Relaxed surfaces of TaS2C2TiLiZr (R3m)

Miller indices refer to the conventional cell with roughly a = 3.3 Å, c = 34.3 Å. A slab's termination, or an adsorbate's site, needn't be the most stable one. Unless it was free, the lattice is the bulk crystal's, which may come from another functional.

A (0001) slab (4 C, 2 Li, 4 S, 2 Ta, 2 Ti and 2 Zr atoms), relaxed in RPBE with the first 11 atoms held:
16
Lattice="3.3348 0 0 0 5.7761 0 0 0 26.5901" pbc="T T F"
Li 0 5.738 6.724
S 1.667 0.991 7.912
S 0 3.824 7.959
Zr 0 0 9.694
Zr 1.667 2.888 9.694
C 0 1.925 10.952
C 1.667 4.813 10.952
Ta 1.667 0.963 12.215
Ta 0 3.851 12.215
C 0 0 13.479
C 1.667 2.888 13.479
Ti 0 1.946 14.554
Ti 1.667 4.79 14.588
S 1.667 0.937 16.172
S 0 3.872 16.162
Li 0 1.943 17.39

A (0001) slab with OH added as an adsorbate (8 C, 1 H, 4 Li, 1 O, 8 S, 4 Ta, 4 Ti and 4 Zr atoms), relaxed in RPBE with the first 26 atoms held:
34
Lattice="3.3348 5.7761 0 -3.3348 5.7761 0 0 0 26.5901" pbc="T T F"
Li 0 1.959 6.695
Li 0 7.735 6.695
S 0 3.876 7.941
S -1.667 6.712 7.905
S 1.667 6.712 7.905
S 0 9.652 7.941
Ti 0 1.925 9.52
Ti -1.667 4.813 9.52
Ti 1.667 4.813 9.52
Ti 0 7.701 9.52
C 0 0 10.611
C -1.667 2.888 10.611
C 1.667 2.888 10.611
C 0 5.776 10.611
Ta 0 3.851 11.875
Ta -1.667 6.739 11.875
Ta 1.667 6.739 11.875
Ta 0 9.627 11.875
C 0 1.925 13.138
C -1.667 4.813 13.138
C 1.667 4.813 13.138
C 0 7.701 13.138
Zr 0 0 14.396
Zr -1.667 2.888 14.396
Zr 1.667 2.888 14.396
Zr 0 5.776 14.396
S 0.001 3.84 16.091
S 1.668 6.729 16.134
S -1.667 6.764 16.079
S -0.001 9.616 16.091
Li -3.012 5.626 17.869
Li -0.304 5.637 17.864
O -1.656 5.528 19.042
H -1.653 5.125 19.918

A (0001) slab with OH added as an adsorbate (8 C, 1 H, 4 Li, 1 O, 8 S, 4 Ta, 4 Ti and 4 Zr atoms), relaxed in RPBE with the first 22 atoms held:
34
Lattice="3.3348 5.7761 0 -3.3348 5.7761 0 0 0 26.5901" pbc="T T F"
Li 0 5.738 6.724
Li 0 11.514 6.724
S -1.667 6.767 7.912
S 1.667 6.767 7.912
S 0 3.824 7.959
S 0 9.6 7.959
Zr 0 0 9.694
Zr -1.667 2.888 9.694
Zr 1.667 2.888 9.694
Zr 0 5.776 9.694
C 0 1.925 10.952
C -1.667 4.813 10.952
C 1.667 4.813 10.952
C 0 7.701 10.952
Ta 0 3.851 12.215
Ta -1.667 6.739 12.215
Ta 1.667 6.739 12.215
Ta 0 9.627 12.215
C 0 0 13.479
C -1.667 2.888 13.479
C 1.667 2.888 13.479
C 0 5.776 13.479
Ti -0.005 1.935 14.605
Ti -1.667 4.797 14.606
Ti 1.667 4.81 14.626
Ti 0.005 7.711 14.605
S -1.667 6.715 16.12
S -0.004 3.858 16.154
S 1.667 6.753 16.192
S 0.004 9.634 16.154
Li 0.313 2.048 17.94
Li -0.313 7.824 17.94
O -1.667 7.931 19.113
H -1.667 8.32 19.995

A (0001) slab (8 C, 4 Li, 8 S, 4 Ta, 4 Ti and 4 Zr atoms), relaxed in RPBE with the first 26 atoms held:
32
Lattice="3.3348 5.7761 0 -3.3348 5.7761 0 0 0 26.5901" pbc="T T F"
Li 0 1.959 6.695
Li 0 7.735 6.695
S 0 3.876 7.941
S -1.667 6.712 7.905
S 1.667 6.712 7.905
S 0 9.652 7.941
Ti 0 1.925 9.52
Ti -1.667 4.813 9.52
Ti 1.667 4.813 9.52
Ti 0 7.701 9.52
C 0 0 10.611
C -1.667 2.888 10.611
C 1.667 2.888 10.611
C 0 5.776 10.611
Ta 0 3.851 11.875
Ta -1.667 6.739 11.875
Ta 1.667 6.739 11.875
Ta 0 9.627 11.875
C 0 1.925 13.138
C -1.667 4.813 13.138
C 1.667 4.813 13.138
C 0 7.701 13.138
Zr 0 0 14.396
Zr -1.667 2.888 14.396
Zr 1.667 2.888 14.396
Zr 0 5.776 14.396
S 0 3.827 16.13
S 0 9.603 16.13
S -1.668 6.768 16.176
S 1.667 6.769 16.175
Li -0.001 5.739 17.366
Li 0 11.517 17.366

A (0001) slab with H2O added as an adsorbate (8 C, 2 H, 4 Li, 1 O, 8 S, 4 Ta, 4 Ti and 4 Zr atoms), relaxed in RPBE with the first 26 atoms held:
35
Lattice="3.3348 5.7761 0 -3.3348 5.7761 0 0 0 26.5901" pbc="T T F"
Li 0 1.959 6.695
Li 0 7.735 6.695
S 0 3.876 7.941
S -1.667 6.712 7.905
S 1.667 6.712 7.905
S 0 9.652 7.941
Ti 0 1.925 9.52
Ti -1.667 4.813 9.52
Ti 1.667 4.813 9.52
Ti 0 7.701 9.52
C 0 0 10.611
C -1.667 2.888 10.611
C 1.667 2.888 10.611
C 0 5.776 10.611
Ta 0 3.851 11.875
Ta -1.667 6.739 11.875
Ta 1.667 6.739 11.875
Ta 0 9.627 11.875
C 0 1.925 13.138
C -1.667 4.813 13.138
C 1.667 4.813 13.138
C 0 7.701 13.138
Zr 0 0 14.396
Zr -1.667 2.888 14.396
Zr 1.667 2.888 14.396
Zr 0 5.776 14.396
S -0.002 3.825 16.128
S 1.668 6.783 16.133
S 0.003 9.602 16.129
S -1.668 6.748 16.199
Li 0.078 5.743 17.461
Li 3.254 5.741 17.464
H 1.66 4.108 18.069
O 1.663 4.826 18.754
H 1.661 4.354 19.604

A (0001) slab with H2O added as an adsorbate (8 C, 2 H, 4 Li, 1 O, 8 S, 4 Ta, 4 Ti and 4 Zr atoms), relaxed in RPBE with the first 22 atoms held:
35
Lattice="3.3348 5.7761 0 -3.3348 5.7761 0 0 0 26.5901" pbc="T T F"
Li 0 5.738 6.724
Li 0 11.514 6.724
S -1.667 6.767 7.912
S 1.667 6.767 7.912
S 0 3.824 7.959
S 0 9.6 7.959
Zr 0 0 9.694
Zr -1.667 2.888 9.694
Zr 1.667 2.888 9.694
Zr 0 5.776 9.694
C 0 1.925 10.952
C -1.667 4.813 10.952
C 1.667 4.813 10.952
C 0 7.701 10.952
Ta 0 3.851 12.215
Ta -1.667 6.739 12.215
Ta 1.667 6.739 12.215
Ta 0 9.627 12.215
C 0 0 13.479
C -1.667 2.888 13.479
C 1.667 2.888 13.479
C 0 5.776 13.479
Ti 0.003 7.72 14.55
Ti -0.002 1.947 14.564
Ti -1.66 4.789 14.586
Ti 1.661 4.792 14.589
S -1.66 6.722 16.146
S 0 3.854 16.175
S 1.656 6.723 16.155
S 0.001 9.658 16.176
Li -0.011 7.712 17.387
Li 0.001 1.879 17.527
H -2.831 5.568 18.314
O 0.147 0.402 18.998
H 2.598 5.809 19.161
